Relaxed point defects in PbGeLi2S4 (I-42m)

Each is one defect in a periodic cell, named by the atoms that it adds and removes. Nearby atoms may have rearranged, and its site needn't be the most stable one. Unless it was free, the lattice is the bulk crystal's, which may come from another functional.

One S vacancy (Ge6Li12Pb6S23, charge +2), loosely relaxed in r2SCAN:
47
Lattice="-6.5233 0 7.8711 -6.5233 0 -7.8711 -3.2616 -9.7849 -3.9356" pbc="T T T"
Pb -6.415 -6.271 -7.736
S -11.033 -8.362 -6.74
S -8.472 -4.491 -6.607
Li -13.018 -9.72 -5.885
Li -6.518 -9.695 -5.898
Li -9.697 -6.482 -5.86
Li -6.477 -3.229 -5.856
S -7.826 -7.828 -5.156
S -11.738 -5.304 -5.157
S -5.228 -5.255 -5.238
S -7.897 -1.364 -5.167
Pb -9.866 -3.338 -3.953
Ge -13.063 -6.563 -3.896
Ge -6.493 -6.57 -3.937
Pb -9.748 -9.771 -3.688
Ge -6.917 -0.358 -3.562
S -5.155 -7.863 -2.724
S -7.768 -5.26 -2.665
S -5.175 -1.25 -2.738
S -11.862 -7.851 -2.55
S -14.373 -5.324 -2.601
Li -6.51 -9.758 -2.007
Li -9.824 -6.528 -2.037
Li -3.396 -6.412 -2.029
Li -13.063 -3.284 -2.035
Li -6.515 -3.253 -1.957
S -2.034 -1.995 -1.407
S -8.495 -8.499 -1.324
S -11.067 -4.531 -1.251
S -4.583 -4.519 -1.266
S -8.458 -1.927 -1.268
Pb -6.681 -6.412 -0.058
Ge -3.251 -3.254 -0.036
Ge -9.791 -3.194 0.008
S -11.018 -8.51 1.248
S -11.108 -1.909 1.235
S -8.499 -4.501 1.261
S -4.51 -1.989 1.267
Li -6.45 -3.326 1.918
Li -9.62 -0.169 1.86
Li -9.743 -6.506 1.971
S -7.811 -7.81 2.666
S -7.717 -1.358 2.658
Ge -6.483 -0.012 3.903
Pb -9.712 -3.36 3.99
S -5.199 -1.268 5.206
Pb -6.582 -0.008 7.537

One S vacancy (Ge6Li12Pb6S23, charge -2), relaxed in r2SCAN:
47
Lattice="-6.5233 0 7.8711 -6.5233 0 -7.8711 -3.2616 -9.7849 -3.9356" pbc="T T T"
Ge -8.968 -8.971 -8.206
Pb -6.863 -6.87 -7.762
S -10.844 -8.385 -6.919
Pb -6.665 -0.179 -6.859
S -8.645 -4.702 -6.733
Li -6.638 -3.45 -5.945
Li -9.826 -6.587 -5.779
S -11.856 -5.304 -5.214
S -7.727 -7.807 -5.1
S -5.161 -5.238 -5.042
S -7.932 -1.613 -4.941
Pb -9.899 -3.281 -4.136
Ge -13.129 -6.64 -3.974
Pb -3.375 -3.118 -3.855
Ge -6.522 -6.464 -3.82
S -5.015 -0.987 -2.952
S -11.802 -7.865 -2.668
S -7.883 -5.159 -2.681
S -14.394 -5.421 -2.632
Li -6.696 -2.852 -2.55
S -5.301 -7.747 -2.433
Li -9.592 -0.04 -2.267
Li -3.503 -6.238 -2.047
Li -13.027 -3.313 -2.015
Li -9.83 -6.472 -1.856
Li -3.117 -0.016 -1.85
S -4.756 -4.318 -1.387
S -8.488 -8.5 -1.308
S -1.9 -2.041 -1.271
S -11.101 -4.504 -1.214
S -8.462 -1.868 -1.133
Ge -3.293 -3.27 -0.105
Ge -9.774 -3.276 0.01
Pb -6.458 -6.589 0.121
Pb -6.549 -0.032 0.097
S -11.088 -8.509 1.163
S -4.562 -1.996 1.212
S -8.522 -4.592 1.269
S -11.019 -2.054 1.421
Li -6.549 -3.322 1.822
Li -9.635 -0.137 1.858
Li -9.8 -6.608 1.975
Li -3.249 -0.134 2.17
S -7.766 -7.953 2.574
S -7.717 -1.319 2.595
Ge -6.488 -0.012 3.919
S -5.159 -1.334 5.082

One S vacancy (Ge6Li12Pb6S23, charge +1, atomic moments summing to 0.6 μB), loosely relaxed in r2SCAN:
47
Lattice="-6.5233 0 7.8711 -6.5233 0 -7.8711 -3.2616 -9.7849 -3.9356" pbc="T T T"
S -11.01 -8.312 -6.852
S -8.475 -4.522 -6.623
Li -6.53 -9.718 -5.907
Li -13.001 -9.609 -5.911
Li -9.731 -6.509 -5.879
Li -6.497 -3.226 -5.874
S -5.269 -5.276 -5.253
S -11.79 -5.321 -5.189
S -7.902 -1.381 -5.176
S -7.858 -7.852 -5.115
Pb -9.724 -3.253 -3.976
Ge -13.069 -6.583 -3.893
Ge -6.512 -6.571 -3.916
Pb -9.676 -9.689 -3.708
Ge -7.138 -0.598 -3.261
S -5.071 -1.238 -2.889
S -5.156 -7.866 -2.73
S -7.753 -5.219 -2.663
S -11.827 -7.862 -2.573
S -14.36 -5.343 -2.585
Li -13.049 -3.288 -2.093
Li -6.492 -9.767 -1.968
Li -9.797 -6.49 -2.008
Li -3.377 -6.461 -1.983
Li -6.407 -3.226 -1.966
S -8.401 -1.854 -1.481
S -2.017 -2.027 -1.401
S -8.508 -8.514 -1.326
S -11.129 -4.56 -1.214
S -4.581 -4.571 -1.239
Ge -3.255 -3.269 -0.037
Ge -9.798 -3.181 -0.017
Pb -6.558 -6.42 0.074
Pb -12.957 -6.287 0.063
S -4.522 -1.982 1.237
S -11.027 -8.51 1.265
S -8.487 -4.491 1.26
S -11.116 -1.889 1.254
Li -6.459 -3.306 1.939
Li -9.645 -0.149 1.945
Li -9.76 -6.486 1.963
S -7.864 -7.813 2.705
S -7.733 -1.366 2.687
Pb -9.798 -3.279 3.916
Ge -6.498 -0.013 3.92
S -5.189 -1.24 5.222
Pb -6.606 -0.05 7.567

One S vacancy (Ge6Li12Pb6S23, charge -1, atomic moments summing to 0.4 μB), loosely relaxed in r2SCAN:
47
Lattice="-6.5233 0 7.8711 -6.5233 0 -7.8711 -3.2616 -9.7849 -3.9356" pbc="T T T"
Ge -9.558 -9.578 -8.29
Pb -6.781 -6.832 -7.835
Pb -6.745 -0.204 -7.688
S -10.983 -8.472 -6.795
S -8.544 -4.599 -6.621
Li -12.991 -9.751 -6.001
Li -9.799 -6.569 -5.868
Li -6.538 -3.336 -5.944
S -7.828 -1.352 -5.251
S -7.736 -7.786 -5.167
S -11.74 -5.217 -5.134
S -5.148 -5.181 -5.074
Ge -13.056 -6.547 -3.936
Ge -6.478 -6.488 -3.887
Pb -9.798 -3.276 -3.874
Pb -3.437 -3.258 -3.84
S -5.202 -1.191 -2.827
S -11.781 -7.864 -2.684
S -7.804 -5.221 -2.658
S -5.213 -7.797 -2.586
S -14.366 -5.333 -2.639
Li -6.518 -3.174 -2.078
Li -13.051 -3.32 -1.997
Li -3.262 -0.013 -1.993
Li -9.8 -6.518 -1.933
Li -3.317 -6.457 -1.895
S -11.012 -4.476 -1.324
S -4.557 -4.461 -1.327
S -8.447 -1.9 -1.255
S -8.448 -8.458 -1.226
S -1.921 -1.97 -1.229
Ge -9.758 -9.768 0.008
Ge -3.263 -3.256 0.009
Ge -9.755 -3.225 -0.017
Pb -6.602 -0.047 -0.022
Pb -6.53 -6.642 0.148
S -4.579 -1.962 1.229
S -11.064 -8.512 1.276
S -8.503 -4.517 1.268
S -11.064 -1.95 1.272
Li -9.793 -6.514 1.959
Li -6.526 -3.271 1.962
Li -3.261 -0.033 2.028
Li -9.763 -0.016 2.074
S -7.775 -7.802 2.609
S -7.745 -1.246 2.614
S -5.23 -1.294 5.2

One Li vacancy (Ge6Li11Pb6S24, charge -1), loosely relaxed in r2SCAN:
47
Lattice="-6.5233 0 7.8711 -6.5233 0 -7.8711 -3.2616 -9.7849 -3.9356" pbc="T T T"
S -8.477 -8.527 -9.167
Pb -6.774 -6.542 -7.989
Ge -9.766 -9.782 -7.881
S -11.072 -8.506 -6.622
S -8.488 -4.53 -6.618
Li -9.782 -6.524 -5.959
Li -13.05 -9.774 -5.885
Li -6.515 -9.773 -5.948
Li -6.5 -3.258 -5.928
S -7.803 -7.791 -5.248
S -11.706 -5.214 -5.201
S -5.203 -5.215 -5.178
S -7.778 -1.272 -5.237
Ge -6.515 -6.533 -3.959
Ge -13.02 -6.497 -3.948
Pb -9.896 -3.303 -3.856
Pb -3.34 -9.664 -3.765
Pb -3.375 -3.495 -3.726
S -11.756 -7.809 -2.678
S -7.809 -5.246 -2.693
S -5.24 -1.282 -2.652
S -5.282 -7.797 -2.635
S -14.261 -5.219 -2.648
Li -9.786 -6.523 -1.954
Li -6.525 -3.265 -1.954
Li -13.027 -3.223 -1.943
S -8.47 -8.482 -1.27
S -11.026 -4.507 -1.311
S -4.515 -4.5 -1.312
S -8.463 -1.949 -1.258
S -1.958 -1.937 -1.247
Pb -6.501 -6.573 -0.063
Ge -9.774 -9.773 -0.006
Ge -9.762 -3.242 0.007
Ge -3.262 -3.235 -0.007
Pb -6.593 -0.052 0.068
S -11.072 -8.483 1.231
S -8.478 -4.563 1.24
S -11.072 -1.973 1.241
S -4.546 -1.975 1.286
Li -9.784 -6.524 1.952
Li -6.53 -3.27 1.965
Li -9.782 -0.039 1.995
Li -3.267 -0.001 1.957
S -7.781 -7.773 2.648
S -7.771 -1.269 2.632
S -5.216 -1.274 5.189

One Pb vacancy (Ge6Li12Pb5S24, charge -2), relaxed in r2SCAN:
47
Lattice="-6.5233 0 7.8711 -6.5233 0 -7.8711 -3.2616 -9.7849 -3.9356" pbc="T T T"
S -8.469 -8.446 -9.01
Pb -6.58 -6.597 -7.792
S -8.481 -4.522 -6.632
S -11.071 -8.537 -6.543
Li -6.519 -3.195 -5.991
Li -9.758 -6.525 -5.933
Li -6.417 -9.751 -5.824
S -7.774 -7.785 -5.199
S -11.712 -5.234 -5.239
S -5.245 -5.221 -5.172
S -7.813 -1.324 -5.105
Ge -13.045 -6.521 -4.007
Pb -9.821 -3.183 -4.002
Ge -6.52 -6.498 -3.879
Pb -3.292 -3.189 -3.93
Ge -6.508 -0.011 -3.903
S -11.759 -7.8 -2.709
S -7.863 -5.205 -2.681
S -5.258 -7.783 -2.622
S -5.204 -1.264 -2.606
Li -3.227 -6.587 -2.103
Li -13.124 -9.74 -2.035
Li -6.53 -3.272 -1.98
Li -9.805 -6.501 -1.929
Li -13.017 -3.225 -1.921
Li -9.862 -0.039 -1.913
S -1.973 -2.01 -1.354
S -8.46 -8.52 -1.347
S -4.546 -4.603 -1.286
S -11.081 -4.525 -1.212
S -8.503 -1.977 -1.209
Ge -9.767 -9.781 -0.061
Ge -3.241 -3.279 -0.086
Pb -6.527 -6.632 0.016
Ge -9.786 -3.275 0.08
Pb -6.619 -0.017 0.052
S -11.077 -8.459 1.129
S -4.511 -1.993 1.215
S -8.48 -4.598 1.29
S -11.035 -1.988 1.35
Li -3.16 -0.034 1.848
Li -6.513 -3.277 1.945
Li -9.803 -6.581 2.043
S -7.785 -7.804 2.607
S -7.807 -1.259 2.583
S -7.781 -5.232 5.145
S -5.211 -1.325 5.076

One Pb vacancy (Ge6Li12Pb5S24, charge -1, atomic moments summing to 0.7 μB), loosely relaxed in r2SCAN:
47
Lattice="-6.5233 0 7.8711 -6.5233 0 -7.8711 -3.2616 -9.7849 -3.9356" pbc="T T T"
S -8.487 -8.455 -9.029
Ge -9.762 -9.778 -7.793
Pb -6.547 -6.583 -7.801
S -8.478 -4.53 -6.647
S -11.095 -8.526 -6.539
Li -6.522 -3.213 -5.982
Li -9.751 -6.529 -5.923
Li -6.417 -9.752 -5.832
S -7.789 -7.809 -5.196
S -5.256 -5.259 -5.2
S -11.68 -5.22 -5.195
S -7.789 -1.296 -5.115
Pb -9.835 -3.186 -4.058
Ge -13.02 -6.517 -3.975
Pb -3.278 -3.152 -3.951
Ge -6.548 -6.511 -3.899
S -11.752 -7.797 -2.68
S -14.291 -5.236 -2.708
S -7.872 -5.179 -2.716
S -5.272 -7.764 -2.608
S -5.194 -1.278 -2.609
Li -3.229 -6.563 -2.087
Li -13.115 -9.736 -2.03
Li -6.542 -3.264 -1.969
Li -9.793 -6.498 -1.929
Li -13.011 -3.221 -1.919
Li -9.874 -0.063 -1.913
S -8.468 -8.533 -1.365
S -1.993 -2.032 -1.379
S -4.586 -4.617 -1.243
S -11.077 -4.525 -1.194
S -8.492 -1.959 -1.195
Ge -9.772 -9.778 -0.061
Ge -3.251 -3.282 -0.084
Pb -6.559 -6.64 -0.017
Ge -9.771 -3.263 0.079
Pb -6.632 -0.005 0.059
S -11.066 -8.46 1.145
S -4.511 -1.998 1.228
S -8.465 -4.617 1.252
S -11.039 -1.995 1.368
Li -3.178 -0.028 1.848
Li -6.521 -3.286 1.949
Li -9.787 -6.582 2.031
S -7.748 -7.792 2.61
S -7.808 -1.258 2.578
S -5.204 -1.347 5.05

One Ge vacancy (Ge5Li12Pb6S24, charge -4), relaxed in r2SCAN:
47
Lattice="-6.5233 0 7.8711 -6.5233 0 -7.8711 -3.2616 -9.7849 -3.9356" pbc="T T T"
S -8.406 -8.47 -9.189
Pb -6.575 -0.041 -7.129
S -11.118 -8.496 -6.653
S -8.501 -4.656 -6.647
Li -9.851 -6.585 -5.962
Li -13.059 -9.721 -5.941
Li -6.57 -3.304 -5.858
S -7.73 -7.781 -5.265
S -11.813 -5.2 -5.266
S -7.871 -1.383 -5.176
S -5.164 -5.205 -5.088
Pb -9.829 -9.761 -4.626
Pb -9.697 -3.065 -4.147
Ge -13.038 -6.515 -3.964
Ge -6.516 -6.492 -3.919
Pb -3.406 -3.066 -3.649
S -11.66 -7.768 -2.768
S -7.844 -5.173 -2.764
S -5.173 -1.323 -2.642
S -5.316 -7.772 -2.547
Li -13.007 -9.725 -2.005
Li -3.173 -6.566 -1.997
Li -9.728 -6.479 -1.977
Li -6.464 -3.26 -1.985
Li -12.959 -3.22 -1.997
Li -3.235 -0.057 -1.984
S -8.569 -2.02 -1.362
S -8.471 -8.475 -1.23
S -11.096 -4.565 -1.224
S -4.514 -4.642 -1.225
S -1.892 -2.019 -1.205
Pb -13.193 -6.719 -0.251
Ge -9.793 -9.763 -0.016
Ge -9.793 -3.291 0.002
Ge -3.246 -3.299 0.001
Pb -6.424 -6.716 0.28
S -11.111 -8.465 1.196
S -8.488 -4.545 1.242
S -4.593 -2.032 1.224
S -11.012 -2.015 1.349
Li -9.828 -6.498 1.924
Li -6.602 -3.217 1.967
Li -3.288 -0.076 2.011
S -7.876 -7.773 2.692
S -7.869 -1.296 2.75
S -5.19 -1.268 5.126
S -7.74 -5.173 5.172

One Ge vacancy (Ge5Li12Pb6S24, charge -3, atomic moments summing to 0.6 μB), relaxed in r2SCAN:
47
Lattice="-6.5233 0 7.8711 -6.5233 0 -7.8711 -3.2616 -9.7849 -3.9356" pbc="T T T"
S -8.415 -8.488 -9.084
Pb -6.561 -0.02 -7.094
S -11.134 -8.51 -6.73
S -8.473 -4.6 -6.642
Li -13.077 -9.747 -5.964
Li -9.826 -6.567 -6.028
Li -6.537 -3.293 -5.796
S -7.734 -7.778 -5.277
S -11.803 -5.227 -5.271
S -5.165 -5.22 -5.099
S -7.847 -1.349 -5.057
Pb -9.841 -9.756 -4.659
Pb -9.758 -3.111 -4.113
Ge -13.041 -6.53 -3.967
Ge -6.515 -6.503 -3.92
Pb -3.334 -3.125 -3.722
S -11.684 -7.806 -2.775
S -7.849 -5.193 -2.76
S -5.188 -1.321 -2.766
S -14.28 -5.212 -2.686
S -5.308 -7.762 -2.53
Li -6.488 -3.271 -2.054
Li -13.002 -9.75 -1.964
Li -9.75 -6.506 -2.003
Li -12.989 -3.226 -1.976
Li -3.237 -0.033 -2.043
Li -3.198 -6.552 -1.915
S -8.568 -2.036 -1.373
S -8.478 -8.469 -1.223
S -11.091 -4.57 -1.237
S -4.52 -4.585 -1.221
S -1.919 -1.978 -1.226
Pb -13.124 -6.681 -0.198
Ge -9.792 -9.774 -0.016
Ge -9.793 -3.299 0.002
Ge -3.236 -3.262 0.007
Pb -6.499 -6.676 0.233
S -11.105 -8.467 1.192
S -4.557 -1.981 1.239
S -8.492 -4.542 1.265
S -11.011 -2.021 1.352
Li -9.82 -6.518 1.939
Li -6.568 -3.21 1.939
Li -3.283 -0.033 2.072
S -7.869 -7.797 2.689
S -7.856 -1.31 2.74
S -5.199 -1.288 5.129

One interstitial Li atom (Ge6Li13Pb6S24, charge +1), relaxed in r2SCAN:
49
Lattice="-6.5233 0 7.8711 -6.5233 0 -7.8711 -3.2616 -9.7849 -3.9356" pbc="T T T"
S -8.523 -8.484 -9.123
Pb -6.683 -6.493 -7.83
S -11.193 -8.598 -6.592
S -8.52 -4.561 -6.639
Li -6.564 -3.155 -5.99
Li -9.81 -6.616 -5.944
S -7.778 -7.847 -5.27
S -5.272 -5.154 -5.257
S -11.718 -5.266 -5.182
S -7.949 -1.225 -5.227
Pb -3.393 -9.682 -4.051
Ge -6.519 -6.515 -4.024
Ge -6.578 0 -3.973
Ge -13.015 -6.54 -3.899
Pb -3.326 -3.334 -3.873
Pb -9.802 -3.524 -3.825
Li -9.729 -0.134 -3.816
S -5.189 -7.775 -2.781
S -11.764 -7.932 -2.712
S -7.816 -5.313 -2.684
S -5.275 -1.305 -2.733
Li -6.548 -9.764 -2.585
S -14.268 -5.24 -2.623
S -11.62 -1.266 -2.627
Li -3.258 -0.019 -2.142
Li -3.233 -6.528 -2.026
Li -6.499 -3.33 -2.04
Li -9.756 -6.671 -1.946
Li -12.975 -3.246 -1.941
S -4.513 -4.573 -1.355
S -10.998 -4.592 -1.272
S -8.435 -2.049 -1.293
S -1.965 -1.964 -1.317
S -8.282 -8.582 -1.216
Li -9.867 -0.055 -1.058
Ge -3.261 -3.276 -0.068
Ge -9.754 -3.278 0.013
Pb -6.57 -0.196 -0.034
Pb -6.598 -6.468 0.136
S -11 -8.518 1.236
S -4.57 -2.023 1.194
S -11.029 -1.888 1.172
S -8.493 -4.53 1.336
Li -9.835 -6.48 1.957
Li -6.493 -3.283 2.011
Li -9.772 -0.023 2.168
S -7.817 -7.739 2.656
S -7.717 -1.29 2.677
Ge -6.422 -0.03 3.946

One interstitial Pb atom (Ge6Li12Pb7S24, charge +4), relaxed in r2SCAN:
49
Lattice="-6.5233 0 7.8711 -6.5233 0 -7.8711 -3.2616 -9.7849 -3.9356" pbc="T T T"
S -8.542 -8.542 -9.333
Pb -6.555 -6.443 -7.774
Pb -13.041 -9.779 -6.995
S -10.84 -8.466 -6.571
S -8.466 -4.493 -6.614
Li -9.701 -6.421 -5.981
Li -6.529 -3.221 -5.864
S -7.822 -7.826 -5.277
S -11.743 -5.328 -5.286
S -5.228 -5.265 -5.334
S -8.071 -1.2 -4.996
Pb -3.406 -9.74 -3.99
Ge -12.934 -6.642 -3.953
Ge -6.513 -6.53 -4.043
Pb -9.924 -3.632 -4.019
Ge -6.427 -0.015 -4.035
S -5.26 -7.811 -2.752
S -5.103 -1.298 -2.843
S -11.719 -7.989 -2.684
S -7.797 -5.256 -2.721
Li -6.527 -3.17 -2.156
Li -9.742 -6.629 -1.955
Li -3.284 -6.557 -2.038
Li -13.132 -3.501 -1.889
Li -3.254 -0.019 -1.904
S -4.511 -4.53 -1.408
S -1.957 -2.02 -1.361
S -11.066 -4.622 -1.344
S -8.578 -1.828 -1.271
S -8.277 -8.644 -1.099
Pb -6.523 -6.148 -0.258
Ge -9.865 -3.267 -0.068
Ge -3.244 -3.279 -0.072
Pb -6.477 -0.105 -0.011
Li -9.816 -0.065 0.225
S -8.461 -4.525 1.12
S -11.108 -8.554 1.178
S -4.538 -2.056 1.221
S -11.097 -1.931 1.204
Li -3.288 -0.031 1.52
Li -9.745 -6.565 1.808
Li -6.518 -3.303 1.966
S -7.809 -1.328 2.523
S -7.722 -8.026 2.661
Li -9.843 -0.087 2.905
Pb -9.744 -3.429 3.922
Ge -6.611 -0.073 3.854
S -7.809 -5.397 5.076
S -5.385 -1.461 5.149

One interstitial Pb atom (Ge6Li12Pb7S24, charge +2), relaxed in r2SCAN:
49
Lattice="-6.5233 0 7.8711 -6.5233 0 -7.8711 -3.2616 -9.7849 -3.9356" pbc="T T T"
S -8.358 -8.47 -9.135
S -10.812 -8.538 -6.554
S -8.406 -4.553 -6.517
Li -6.339 -3.346 -5.957
Li -9.661 -6.538 -5.899
S -11.752 -5.299 -5.275
S -7.503 -1.342 -5.189
S -7.718 -7.879 -5.078
S -5.098 -5.278 -5.127
Ge -13.068 -6.609 -4.019
Pb -9.858 -3.57 -3.974
Ge -6.441 -6.516 -3.888
Ge -6.238 -0.031 -3.895
Pb -3.211 -3.348 -3.76
Li -7.18 -9.359 -3.126
S -11.757 -7.87 -2.754
S -14.314 -5.317 -2.711
S -7.755 -5.243 -2.632
S -5.069 -1.332 -2.578
S -5.286 -7.853 -2.501
Li -9.814 -6.532 -2.072
Li -6.476 -3.227 -2.063
Li -3.165 -0.027 -2.072
Li -3.243 -6.543 -1.878
Li -13.053 -3.354 -1.933
S -8.548 -1.967 -1.452
S -8.673 -8.488 -1.338
S -11.051 -4.61 -1.325
S -4.491 -4.505 -1.177
S -1.904 -1.989 -1.186
Li -10.435 -0.456 -0.954
Pb -6.449 -9.744 -0.094
Ge -9.751 -3.29 -0.111
Pb -6.863 -0.066 -0.11
Pb -13.01 -6.585 0.013
Pb -6.591 -6.18 0.007
Ge -3.189 -3.24 0.122
Pb -0.264 -0.011 0.214
S -11.036 -1.924 1.06
S -11.1 -8.48 1.249
S -8.456 -4.491 1.231
S -4.411 -1.921 1.411
Li -9.711 -6.571 1.908
Li -6.461 -3.19 2.032
Li -9.776 -0.039 2.039
S -7.758 -7.902 2.538
S -7.915 -1.361 2.662
Ge -6.67 -0.027 3.883
S -5.356 -1.361 5.111

One interstitial Pb atom (Ge6Li12Pb7S24, charge +3, atomic moments summing to 0.7 μB), loosely relaxed in r2SCAN:
49
Lattice="-6.5233 0 7.8711 -6.5233 0 -7.8711 -3.2616 -9.7849 -3.9356" pbc="T T T"
S -8.468 -8.512 -9.32
Pb -6.577 -6.504 -7.806
Pb -13.047 -9.749 -7.025
S -10.746 -8.455 -6.567
S -8.463 -4.532 -6.609
Li -9.684 -6.432 -5.897
Li -6.526 -3.237 -5.868
S -11.762 -5.322 -5.302
S -5.197 -5.268 -5.31
S -7.778 -7.815 -5.241
S -7.892 -1.226 -5.13
Ge -12.983 -6.617 -3.975
Ge -6.474 -6.523 -4.003
Pb -9.991 -3.555 -4.017
Ge -6.38 -0.009 -4.047
S -5.041 -1.298 -2.868
S -11.732 -7.943 -2.715
S -5.239 -7.811 -2.698
S -7.776 -5.24 -2.716
Li -6.516 -3.134 -2.145
Li -9.763 -6.602 -1.972
Li -3.264 -6.55 -2.01
Li -13.145 -3.466 -1.877
Li -3.242 -0.027 -1.873
S -11.067 -4.597 -1.369
S -4.521 -4.519 -1.379
S -1.967 -2.017 -1.301
S -8.555 -1.831 -1.284
S -8.431 -8.621 -1.246
Pb -6.538 -6.185 -0.284
Ge -9.834 -3.264 -0.101
Ge -3.247 -3.291 -0.028
Pb -0.147 -0.051 0.026
Pb -6.474 -0.028 0.037
Li -9.829 -0.031 0.204
S -11.155 -8.57 1.14
S -8.482 -4.557 1.109
S -11.089 -1.956 1.182
S -4.534 -2.063 1.271
Li -3.27 -0.039 1.589
Li -9.759 -6.618 1.81
Li -6.544 -3.312 1.933
S -7.849 -1.351 2.49
S -7.757 -8.007 2.678
Li -9.868 -0.162 2.935
Ge -6.646 -0.085 3.816
Pb -9.756 -3.456 3.898
S -7.81 -5.356 5.096
S -5.469 -1.47 5.135

One interstitial Pb atom (Ge6Li12Pb7S24, charge +1, atomic moments summing to 0.5 μB), relaxed in r2SCAN:
49
Lattice="-6.5233 0 7.8711 -6.5233 0 -7.8711 -3.2616 -9.7849 -3.9356" pbc="T T T"
S -8.311 -8.444 -9.099
Pb -12.954 -9.768 -7.901
Pb -6.488 -6.526 -7.827
S -10.76 -8.57 -6.51
S -8.428 -4.515 -6.495
Li -6.351 -3.302 -5.957
Li -9.668 -6.514 -5.833
S -11.782 -5.311 -5.315
S -7.471 -1.26 -5.252
S -5.11 -5.259 -5.157
S -7.719 -7.88 -5.066
Ge -13.064 -6.598 -4.032
Pb -9.84 -3.382 -3.983
Ge -6.442 -6.494 -3.897
Ge -6.207 -0.026 -3.899
Pb -3.481 -9.763 -3.81
Pb -3.197 -3.376 -3.794
Li -7.139 -9.366 -3.089
S -11.737 -7.854 -2.774
S -14.313 -5.311 -2.711
S -7.772 -5.226 -2.653
S -5.065 -1.377 -2.602
S -5.271 -7.838 -2.54
Li -9.816 -6.507 -2.105
Li -3.176 -0.04 -2.076
Li -6.47 -3.264 -2.012
Li -3.22 -6.558 -1.894
Li -13.072 -3.359 -1.927
S -8.709 -8.525 -1.369
S -8.541 -1.999 -1.408
S -11.068 -4.604 -1.294
S -4.484 -4.545 -1.202
S -1.908 -1.995 -1.18
Li -10.409 -0.477 -0.942
Pb -6.562 -6.335 -0.059
Ge -9.748 -3.325 -0.064
Pb -6.812 -0.08 -0.098
Ge -3.22 -3.251 0.096
S -11.024 -1.909 1.069
S -11.138 -8.448 1.219
S -8.461 -4.554 1.247
S -4.469 -1.925 1.348
Li -9.715 -6.585 1.91
Li -6.489 -3.229 1.982
Li -9.752 -0.015 2.025
S -7.791 -7.936 2.609
S -7.93 -1.384 2.688
Ge -6.694 -0.026 3.892
S -5.457 -1.321 5.214

One interstitial Ge atom (Ge7Li12Pb6S24, charge +4), relaxed in r2SCAN:
49
Lattice="-6.5233 0 7.8711 -6.5233 0 -7.8711 -3.2616 -9.7849 -3.9356" pbc="T T T"
S -8.652 -8.499 -9.193
Ge -9.748 -9.777 -7.839
S -8.493 -4.523 -6.659
S -11.36 -8.67 -6.61
Li -9.742 -6.549 -6.136
Li -6.468 -3.279 -5.961
Li -6.471 -9.76 -5.893
S -11.843 -5.469 -5.369
S -7.874 -7.859 -5.264
S -5.255 -5.281 -5.338
S -8.119 -1.327 -4.829
Pb -9.955 -3.825 -4.265
Ge -6.565 -6.527 -4.056
Li -13.057 -9.746 -3.951
Pb -3.356 -9.523 -3.992
Ge -13.1 -6.639 -3.924
Pb -9.56 -9.733 -3.774
Ge -9.27 -0.784 -2.923
S -7.84 -5.241 -2.759
S -11.464 -1.221 -2.801
S -5.262 -7.768 -2.75
S -14.316 -5.278 -2.696
S -5.177 -1.252 -2.712
S -11.845 -7.958 -2.648
Li -6.517 -9.764 -2.208
Li -6.471 -3.259 -2.184
Li -3.297 -6.477 -2.058
Li -9.854 -6.577 -2.007
Li -13.058 -3.32 -2.014
S -8.446 -8.501 -1.422
S -4.566 -4.551 -1.351
S -1.969 -2.014 -1.408
S -11.156 -4.584 -1.304
S -8.471 -1.972 -1.197
Pb -6.666 -6.334 -0.243
Ge -9.706 -9.727 -0.104
Ge -3.258 -3.264 -0.109
Ge -9.95 -3.311 0.013
Pb -12.977 -6.426 0.055
S -10.975 -8.521 1.226
S -8.501 -4.499 1.169
S -4.496 -2.023 1.235
S -11.077 -1.827 1.193
Li -9.721 -6.514 1.932
Li -6.489 -3.307 1.872
S -7.815 -7.962 2.677
Li -9.813 -0.078 2.686
S -7.694 -1.387 2.756
Pb -9.678 -3.349 4.058

One interstitial Ge atom (Ge7Li12Pb6S24, charge +2), loosely relaxed in r2SCAN:
49
Lattice="-6.5233 0 7.8711 -6.5233 0 -7.8711 -3.2616 -9.7849 -3.9356" pbc="T T T"
S -8.504 -8.452 -9.121
Pb -6.515 -6.497 -7.816
S -11.189 -8.635 -6.661
S -8.54 -4.564 -6.584
Li -9.817 -6.624 -6.062
Li -6.449 -3.271 -6.029
Li -6.465 -9.771 -5.926
S -11.79 -5.333 -5.289
S -5.272 -5.256 -5.255
S -7.835 -7.854 -5.212
S -7.688 -1.347 -5.239
Li -12.68 -9.488 -4.459
Pb -9.85 -3.784 -4.106
Ge -6.546 -6.528 -3.974
Ge -6.456 -0.029 -3.96
Pb -16.267 -9.719 -3.918
Ge -13.081 -6.552 -3.94
Pb -3.224 -3.251 -3.805
Ge -9.635 -0.696 -3.296
S -11.798 -7.921 -2.731
S -5.288 -7.775 -2.655
S -7.888 -5.283 -2.699
S -5.191 -1.268 -2.644
Li -6.538 -3.256 -2.089
Li -3.293 -6.51 -2.011
Li -13.106 -3.345 -1.957
Li -9.834 -6.643 -1.868
S -8.583 -1.91 -1.419
S -8.455 -8.657 -1.281
S -11.119 -4.592 -1.332
S -4.598 -4.569 -1.27
S -2.016 -2.037 -1.298
Pb -6.579 -6.499 -0.125
Ge -9.856 -3.26 -0.098
Ge -3.305 -3.289 -0.018
Pb -6.229 -0.007 0.107
S -8.495 -4.501 1.121
S -11.04 -1.877 1.15
S -11.107 -8.415 1.184
S -4.527 -2.003 1.301
Li -3.134 -0.074 1.769
Li -9.763 -6.488 1.942
Li -6.539 -3.283 1.929
Li -9.781 -0.022 2.324
S -7.801 -7.861 2.65
S -7.815 -1.367 2.738
Ge -6.583 -0.025 3.978
S -7.836 -5.263 5.172
S -5.421 -1.247 5.447
